Relaxed crystal structures

SrLaMnTaO6 (Pc), relaxed in HSE06:
{"group": "Pc", "cell": {"a": 5.668, "b": 5.793, "c": 9.843, "beta": 125.09}, "sites": [["Sr", "2a", 0, 0.2133, 0], ["La", "2a", 0.4779, 0.2998, 0.4971], ["Mn", "2a", 0.2409, 0.2451, 0.7499], ["Ta", "2a", 0.7423, 0.2461, 0.2504], ["O", "2a", 0.0757, 0.0575, 0.2983], ["O", "2a", 0.4304, 0.4507, 0.2128], ["O", "2a", 0.5089, 0.038, 0.7011], ["O", "2a", 0.5808, 0.2811, 0.0129], ["O", "2a", 0.8838, 0.2239, 0.4889], ["O", "2a", 0.9942, 0.4811, 0.7987]]}

MnAlTaO6 (P42nm), relaxed in HSE06:
{"group": "P4_2nm", "cell": {"a": 4.508, "c": 8.745}, "sites": [["Mn", "2a", 0, 0, 0], ["Al", "2a", 0, 0, 0.3313], ["Ta", "2a", 0, 0, 0.6657], ["O", "4c", 0.2988, 0.2988, -0.0045], ["O", "4c", 0.3019, 0.3019, 0.3375], ["O", "4c", 0.3123, 0.3123, 0.6654]]}

BeMnAl2O6 (Pnma), relaxed in HSE06:
{"group": "Pbnm", "cell": {"a": 4.377, "b": 9.499, "c": 8.081}, "sites": [["Al", "8d", 0.9958, 0.6294, 0.4308], ["Mn", "4c", 0.9783, 0.9024, 0.25], ["Be", "4c", 0.4262, 0.7198, 0.25], ["O", "4c", 0.7844, 0.7193, 0.25], ["O", "4c", 0.2716, 0.5653, 0.25], ["O", "8d", 0.244, 0.7929, 0.0944], ["O", "8d", 0.7269, 0.9648, 0.0868]]}

BeMnAlBO6 (P21/c), relaxed in HSE06:
{"group": "P2_1/n", "cell": {"a": 8.533, "b": 8.01, "c": 4.673, "beta": 100.76}, "sites": [["Al", "4e", 0.0015, 0.9034, 0.2519], ["Mn", "4e", 0.0023, 0.2813, 0.2614], ["B", "4e", 0.3159, 0.0884, 0.1965], ["Be", "4e", 0.3075, 0.9165, 0.6968], ["O", "4e", 0.1245, 0.0919, 0.1281], ["O", "4e", 0.1125, 0.9097, 0.6327], ["O", "4e", 0.3804, 0.2314, 0.369], ["O", "4e", 0.3819, 0.7587, 0.88], ["O", "4e", 0.3606, 0.0789, 0.9052], ["O", "4e", 0.3603, 0.9374, 0.3662]]}

Be4Mn2B2O11 (Cc), relaxed in HSE06:
{"group": "Cc", "cell": {"a": 18.734, "b": 4.729, "c": 6.853, "beta": 105.61}, "sites": [["Mn", "4a", 0.0909, -0.004, 0.1136], ["Mn", "4a", 0.138, 0.5028, 0.3251], ["B", "4a", 0.2585, 0.6881, 0.8817], ["Be", "4a", 0.2956, 0.1734, 0.0479], ["Be", "4a", 0.3435, 0.6679, 0.2363], ["Be", "4a", 0.3933, 0.1463, 0.4228], ["Be", "4a", 0.4393, 0.6818, 0.6099], ["B", "4a", 0.4828, 0.1766, 0.7898], ["O", "4a", 0.0014, 0.8279, -0.0125], ["O", "4a", 0.0475, 0.3175, 0.2053], ["O", "4a", 0.0956, 0.8393, 0.3681], ["O", "4a", 0.1364, 0.3305, 0.5756], ["O", "4a", 0.1853, 0.8013, 0.7511], ["O", "4a", 0.2368, 0.4001, 0.9171], ["O", "4a", 0.2836, 0.8416, 0.0663], ["O", "4a", 0.3203, 0.3242, 0.2762], ["O", "4a", 0.3668, 0.8196, 0.4513], ["O", "4a", 0.4204, 0.3417, 0.6464], ["O", "4a", 0.4556, 0.8922, 0.8035]]}

BeMnAlBO6 (P21/c), relaxed in r2SCANh:
{"group": "P2_1/n", "cell": {"a": 8.532, "b": 8.001, "c": 4.671, "beta": 100.77}, "sites": [["Al", "4e", 0.0014, 0.9037, 0.2519], ["Mn", "4e", 0.0023, 0.2812, 0.2612], ["B", "4e", 0.3159, 0.0884, 0.1967], ["Be", "4e", 0.3071, 0.9163, 0.6969], ["O", "4e", 0.1242, 0.0914, 0.1277], ["O", "4e", 0.1127, 0.9101, 0.6321], ["O", "4e", 0.38, 0.2319, 0.3685], ["O", "4e", 0.3815, 0.7583, 0.8793], ["O", "4e", 0.3605, 0.0787, 0.9053], ["O", "4e", 0.3604, 0.9374, 0.3668]]}

Be7Mn2O11 (P21), relaxed in HSE06:
{"group": "P2_1", "cell": {"a": 15.171, "b": 4.411, "c": 4.698, "beta": 99.29}, "sites": [["Mn", "2a", 0.8573, 0.2379, 0.6626], ["Mn", "2a", 0.9621, 0.25, 0.2334], ["Be", "2a", 0.1407, 0.1748, 0.9775], ["Be", "2a", 0.2429, 0.1802, 0.5221], ["Be", "2a", 0.3279, 0.1582, 0.0653], ["Be", "2a", 0.4123, 0.1472, 0.6175], ["Be", "2a", 0.501, 0.1434, 0.1675], ["Be", "2a", 0.5918, 0.1393, 0.7189], ["Be", "2a", 0.6789, 0.1486, 0.2487], ["O", "2a", 0.7709, 0.0222, 0.4563], ["O", "2a", 0.8749, 0.0263, 0.0028], ["O", "2a", 0.9528, 0.0204, 0.5499], ["O", "2a", 0.0529, 0.0062, 0.0974], ["O", "2a", 0.1293, -0.0094, 0.6638], ["O", "2a", 0.2185, 0.0389, 0.2138], ["O", "2a", 0.3189, 0.0246, 0.7389], ["O", "2a", 0.4096, 0.0188, 0.2873], ["O", "2a", 0.4978, 0.0205, 0.8339], ["O", "2a", 0.5899, 0.0214, 0.3858], ["O", "2a", 0.6721, 0.0081, 0.9394]]}

BeMnAl2O6 (P21/c), relaxed in HSE06:
{"group": "P2_1/c", "cell": {"a": 9.48, "b": 4.399, "c": 9.49, "beta": 121.55}, "sites": [["Al", "2a", 0, 0, 0], ["Al", "2b", 0.5, 0, 0], ["Al", "4e", 0.1701, 0.9876, 0.3626], ["Mn", "4e", 0.3484, -0.0095, 0.1798], ["Be", "4e", 0.1715, 0.4249, 0.1829], ["O", "4e", 0.1681, 0.7816, 0.1763], ["O", "4e", 0.1702, 0.2619, 0.0246], ["O", "4e", 0.3246, 0.2381, 0.3348], ["O", "4e", 0.0121, 0.2547, 0.1697], ["O", "4e", 0.3333, 0.7808, 0.0067], ["O", "4e", 0.4963, 0.7819, 0.8312]]}

BeMnAl2O6 (Pna21), relaxed in HSE06:
{"group": "Pna2_1", "cell": {"a": 9.498, "b": 4.391, "c": 8.088}, "sites": [["Mn", "4a", 0.6257, 1.0005, 0.433], ["Al", "4a", 0.6298, 0.9952, 0.0738], ["Al", "4a", 0.904, 0.9846, 0.2544], ["Be", "4a", 0.7194, 0.4295, 0.2543], ["O", "4a", 0.7179, 0.786, 0.2531], ["O", "4a", 0.5655, 0.2659, 0.255], ["O", "4a", 0.7938, 0.2495, 0.0986], ["O", "4a", 0.7929, 0.247, 0.4092], ["O", "4a", 0.9647, 0.7261, 0.088], ["O", "4a", 0.9644, 0.7244, 0.4202]]}

BeAl2GeO6 (Pna21), no spin, relaxed in HSE06:
{"group": "Pna2_1", "cell": {"a": 9.511, "b": 4.401, "c": 8.119}, "sites": [["Ge", "4a", 0.6264, 0.9973, 0.433], ["Al", "4a", 0.6294, 0.9953, 0.0714], ["Al", "4a", 0.9065, 0.9809, 0.2519], ["Be", "4a", 0.7186, 0.4294, 0.2511], ["O", "4a", 0.7176, 0.7866, 0.252], ["O", "4a", 0.5656, 0.2672, 0.2521], ["O", "4a", 0.7925, 0.2497, 0.0954], ["O", "4a", 0.7908, 0.2451, 0.4072], ["O", "4a", 0.9648, 0.7268, 0.0862], ["O", "4a", 0.9641, 0.7231, 0.4169]]}

BeAl2GeO6 (Pnma), no spin, relaxed in HSE06:
{"group": "Pbnm", "cell": {"a": 4.388, "b": 9.495, "c": 8.095}, "sites": [["Al", "8d", 0.9913, 0.6286, 0.4315], ["Ge", "4c", 0.9777, 0.9059, 0.25], ["Be", "4c", 0.4251, 0.7179, 0.25], ["O", "4c", 0.7822, 0.7169, 0.25], ["O", "4c", 0.27, 0.5633, 0.25], ["O", "8d", 0.2401, 0.7931, 0.0961], ["O", "8d", 0.7263, 0.9634, 0.0847]]}

BeMnAlBO6 (C2), relaxed in HSE06:
{"group": "C2", "cell": {"a": 8.581, "b": 8.034, "c": 4.654, "beta": 100.9}, "sites": [["Al", "2a", 0, 0.905, 0], ["Al", "2a", 0, 0.2974, 0], ["Mn", "2b", 0, 0.1035, 0.5], ["Mn", "2b", 0, 0.7197, 0.5], ["B", "4c", 0.3127, 0.0878, 0.9474], ["Be", "4c", 0.3091, 0.9185, 0.4392], ["O", "4c", 0.1253, 0.093, 0.8822], ["O", "4c", 0.1119, 0.9088, 0.3746], ["O", "4c", 0.3773, 0.2349, 0.1186], ["O", "4c", 0.3869, 0.7621, 0.6312], ["O", "4c", 0.3597, 0.0796, 0.6534], ["O", "4c", 0.3584, 0.9415, 0.12]]}

BeMnAl2O6 (I41/amd), relaxed in HSE06:
{"group": "I4_1/amd", "origin": 2, "cell": {"a": 5.469, "c": 23.772}, "sites": [["Mn", "8c", 0, 0, 0], ["Al", "16h", 0, -0.0022, 0.3334], ["Be", "8e", 0, 0.25, 0.2016], ["O", "16h", 0, 0.502, 0.2493], ["O", "16h", 0, 0.5102, 0.5859], ["O", "16h", 0, 0.5274, 0.9242]]}

MnAl2BO6 (Pnma), relaxed in HSE06:
{"group": "Pbnm", "cell": {"a": 4.34, "b": 9.995, "c": 7.995}, "sites": [["Al", "8d", 0.9729, 0.6252, 0.4324], ["Mn", "4c", 0.9745, 0.9052, 0.25], ["B", "4c", 0.3965, 0.7154, 0.25], ["O", "4c", 0.7244, 0.7056, 0.25], ["O", "4c", 0.2387, 0.5872, 0.25], ["O", "8d", 0.2491, 0.7867, 0.1016], ["O", "8d", 0.7226, 0.9639, 0.081]]}
